Relaxed structures: P63/mmc Zr(10-10) on P63mc GaN(10-10)

1 cell of Zr(10-10) on 1 of GaN(10-10), with [1-210] along [1-210]; the film is strained by +0.8% and −1.7% in the plane and +0.6% along its normal. The learned potential PET-MAD placed the film on the substrate, for up to three pairs of terminations. DFT then relaxed up to 6 Å on each side of the interface, with the rest of the substrate held and the rest of the film rigid, and the same atoms of each slab alone.

The strained slab of P63/mmc Zr(10-10) alone (Zr10), relaxed in r2SCAN+rVV10:
10
Lattice="3.1824 0 0 0 5.1828 0 0 0 25.6" pbc="T T F"
Zr 1.632 0.364 6.776
Zr 0.04 2.959 7.724
Zr 0.039 0.371 9.484
Zr 1.63 2.962 10.511
Zr 1.631 0.367 12.315
Zr 0.039 2.959 13.292
Zr 0.035 0.371 15.116
Zr 1.622 2.963 16.08
Zr 1.619 0.368 17.84
Zr 0.026 2.961 18.781
